Relaxed structures: P63/mmc Hf(0001) on P4mm BaTiO3(100)

9 cells of Hf(0001) on 5 of BaTiO3(100), with [1-100] along [011]; the film is strained by +2.9% and −1.2% in the plane and −0.4% along its normal. The learned potential PET-MAD placed the film on the substrate, for up to three pairs of terminations. DFT then relaxed up to 6 Å on each side of the interface, with the rest of the substrate held and the rest of the film rigid, and the same atoms of each slab alone.

The interface (Ba25Hf45O75Ti25), relaxed in r2SCAN+rVV10:
170
Lattice="3.9762 4.0379 0 -11.9285 8.0758 0 0 0 43.2" pbc="T T F"
Ba 0.01 0.02 6.596
O -1.995 1.968 6.551
Ba -3.966 4.058 6.596
Ba 0.01 4.058 6.596
O -5.971 6.006 6.551
O -1.995 6.006 6.551
Ba -7.943 8.096 6.596
Ba -3.966 8.096 6.596
O -9.947 10.044 6.551
O -5.971 10.044 6.551
Ti -1.972 2.074 8.444
Ti 2.004 2.074 8.444
Ti -5.949 6.112 8.444
Ti -1.972 6.112 8.444
Ti -5.949 10.15 8.444
O -0.008 1.98 8.461
O -1.99 3.969 8.454
O 1.986 3.969 8.454
O -7.961 6.018 8.461
O -3.985 6.017 8.461
O -0.009 6.017 8.461
O -9.942 8.007 8.454
O -5.966 8.007 8.454
O -1.99 8.007 8.454
O -7.961 10.056 8.461
Ba 0.004 0.014 10.501
O -1.99 1.972 10.491
Ba -3.973 4.052 10.501
Ba 0.004 4.052 10.501
O -5.966 6.01 10.491
O -1.99 6.01 10.491
Ba -7.949 8.089 10.501
Ba -3.973 8.089 10.501
O -9.943 10.048 10.491
O -5.966 10.048 10.491
O 0 1.974 12.461
Ti -1.988 2.087 12.461
Ti 1.988 2.087 12.461
O -1.988 3.953 12.461
O 1.988 3.953 12.461
O -7.952 6.012 12.461
O -3.976 6.012 12.461
O 0 6.012 12.461
Ti -5.964 6.125 12.461
Ti -1.988 6.125 12.461
O -9.94 7.991 12.461
O -5.964 7.991 12.461
O -1.988 7.991 12.461
O -7.952 10.05 12.461
Ti -5.964 10.163 12.461
Ba 0 0.013 14.45
O -1.988 1.974 14.45
Ba -3.976 4.051 14.45
Ba 0 4.051 14.45
O -5.964 6.012 14.45
O -1.988 6.012 14.45
Ba -7.952 8.088 14.45
Ba -3.976 8.088 14.45
O -9.94 10.05 14.45
O -5.964 10.05 14.45
O 0 1.974 16.438
Ti -1.988 2.087 16.438
Ti 1.988 2.087 16.438
O -1.988 3.953 16.438
O 1.988 3.953 16.438
O -7.952 6.012 16.438
O -3.976 6.012 16.438
O 0 6.012 16.438
Ti -5.964 6.125 16.438
Ti -1.988 6.125 16.438
O -9.94 7.991 16.438
O -5.964 7.991 16.438
O -1.988 7.991 16.438
O -7.952 10.05 16.438
Ti -5.964 10.163 16.438
Ba 0 0.013 18.426
O -1.988 1.974 18.426
Ba -3.976 4.051 18.426
Ba 0 4.051 18.426
O -5.964 6.012 18.426
O -1.988 6.012 18.426
Ba -7.952 8.088 18.426
Ba -3.976 8.088 18.426
O -9.94 10.05 18.426
O -5.964 10.05 18.426
Ti -1.984 2.017 20.336
O 0.007 2.01 20.435
O -1.976 4.006 20.435
O -7.97 6.017 20.43
O -3.978 6.037 20.43
Ti -5.973 6.063 20.39
Ti -2.014 6.073 20.39
O -9.935 8.047 20.427
O -5.981 8.026 20.43
O -1.986 8.022 20.437
Ti -9.925 10.06 20.387
O -7.97 10.076 20.439
Ti -5.954 10.08 20.39
O 1.987 4.053 20.462
O 0.042 6.036 20.47
Ba -3.989 4.04 22.322
Ba -0.004 4.015 22.303
Ba -7.929 12.074 22.312
O -6.005 6.012 22.432
O -2.006 6.033 22.442
Ba -7.94 8.015 22.375
Ba -4.022 8.071 22.368
O -5.981 10.038 22.431
O -9.945 10.061 22.44
O -1.841 2.133 22.58
Ti -2.268 1.688 24.347
Ti -5.956 5.998 24.392
Ti -2.048 6.22 24.382
O -0.052 6.224 24.447
Ti -9.781 10.02 24.377
Ti -5.995 10.093 24.393
O 2.174 3.948 24.452
O -3.957 5.68 24.517
O -10.288 8.092 24.52
O -8.062 6.306 24.593
O -5.701 7.927 24.584
O -2.299 8.116 24.571
O -7.896 9.758 24.576
O 0.533 2.305 25.489
O -1.684 4.601 25.508
Hf -3.463 5.127 26.571
Hf -10.871 8.595 26.563
Hf -1.129 2.909 26.699
Hf 1.894 3.695 26.687
Hf -0.305 5.95 26.684
Hf -8.287 6.493 26.68
Hf -5.519 7.743 26.659
Hf -2.393 8.16 26.741
Hf -7.831 9.679 26.736
Hf -0.736 0.995 29.131
Hf -3.032 3.332 29.135
Hf 0.127 4.193 29.193
Hf -5.177 5.615 29.151
Hf -2.121 6.372 29.211
Hf -7.341 7.822 29.247
Hf -9.647 9.981 29.208
Hf -6.438 10.927 29.155
Hf -4.258 8.723 29.252
Hf -1.143 2.878 31.665
Hf 1.949 3.775 31.665
Hf -3.352 5.121 31.665
Hf -0.26 6.018 31.665
Hf -8.654 6.467 31.665
Hf -5.561 7.364 31.665
Hf -2.469 8.261 31.665
Hf -10.863 8.71 31.665
Hf -7.77 9.607 31.665
Hf -0.76 1.048 34.219
Hf -2.97 3.291 34.219
Hf 0.123 4.189 34.219
Hf -5.178 5.535 34.219
Hf -2.086 6.432 34.219
Hf -7.387 7.778 34.219
Hf -4.295 8.675 34.219
Hf -9.596 10.021 34.219
Hf -6.504 10.918 34.219
Hf -1.158 2.861 36.623
Hf 1.935 3.758 36.623
Hf -3.367 5.104 36.623
Hf -0.274 6.001 36.623
Hf -8.668 6.45 36.623
Hf -5.576 7.347 36.623
Hf -2.483 8.245 36.623
Hf -10.877 8.693 36.623
Hf -7.784 9.591 36.623

The strained slab of P63/mmc Hf(0001) alone (Hf45), relaxed in r2SCAN+rVV10:
45
Lattice="3.9762 4.0379 0 -11.9285 8.0758 0 0 0 23.04" pbc="T T F"
Hf -1.17 2.877 6.627
Hf 1.923 3.774 6.628
Hf -3.378 5.121 6.628
Hf -0.287 6.017 6.628
Hf -8.681 6.466 6.628
Hf -5.588 7.363 6.628
Hf -2.495 8.26 6.627
Hf -10.889 8.709 6.628
Hf -7.797 9.606 6.627
Hf -0.779 1.059 8.979
Hf -2.988 3.302 8.978
Hf 0.104 4.199 8.979
Hf -5.198 5.545 8.979
Hf -2.104 6.443 8.98
Hf -7.406 7.789 8.979
Hf -4.313 8.686 8.979
Hf -9.615 10.031 8.979
Hf -6.523 10.929 8.979
Hf -1.148 2.89 11.521
Hf 1.944 3.787 11.521
Hf -3.357 5.133 11.521
Hf -0.265 6.03 11.521
Hf -8.659 6.479 11.521
Hf -5.566 7.376 11.521
Hf -2.474 8.274 11.521
Hf -10.868 8.722 11.521
Hf -7.775 9.62 11.521
Hf -0.765 1.06 14.075
Hf -2.974 3.303 14.075
Hf 0.118 4.201 14.075
Hf -5.184 5.547 14.075
Hf -2.091 6.444 14.075
Hf -7.392 7.79 14.075
Hf -4.3 8.687 14.075
Hf -9.601 10.033 14.075
Hf -6.509 10.931 14.075
Hf -1.163 2.873 16.478
Hf 1.93 3.77 16.478
Hf -3.372 5.116 16.478
Hf -0.279 6.013 16.478
Hf -8.673 6.462 16.478
Hf -5.581 7.359 16.478
Hf -2.488 8.257 16.478
Hf -10.882 8.705 16.478
Hf -7.789 9.603 16.478
